Relaxed structures: P4/mmm MnPd(101) on P63/mmc Hf(0001)

1 cell of MnPd(101) on 3 of Hf(0001), with [11-1] along [1-100]; the film is strained by +4.1% and −3.0% in the plane and −0.6% along its normal. The learned potential PET-MAD placed the film on the substrate, for up to three pairs of terminations. DFT then relaxed up to 6 Å on each side of the interface, with the rest of the substrate held and the rest of the film rigid, and the same atoms of each slab alone.

The strained slab of P4/mmm MnPd(101) alone (12 Mn and 12 Pd atoms), relaxed in r2SCAN+rVV10:
24
Lattice="0 5.5126 0 -4.7741 -2.7563 0 0 0 25.6" pbc="T T F"
Mn -0.53 0.17 7.202
Mn -2.931 1.556 7.203
Pd -2.909 -1.179 7.285
Pd -0.524 2.952 7.284
Mn -3.835 -0.025 9.44
Mn -1.447 4.109 9.44
Pd -1.451 1.347 9.461
Pd -3.839 2.724 9.463
Mn -4.726 -1.567 11.679
Pd -2.34 -0.192 11.686
Pd -4.726 1.186 11.686
Mn -2.338 2.567 11.679
Pd -3.228 -1.73 13.908
Mn -0.841 -0.352 13.908
Mn -3.228 1.026 13.908
Pd -0.841 2.404 13.908
Mn -4.144 -0.561 16.125
Pd -1.757 0.817 16.125
Pd -4.144 2.195 16.125
Mn -1.757 3.573 16.125
Pd -2.673 -0.77 18.342
Mn -0.286 0.608 18.342
Mn -2.673 1.986 18.342
Pd -0.286 3.364 18.342
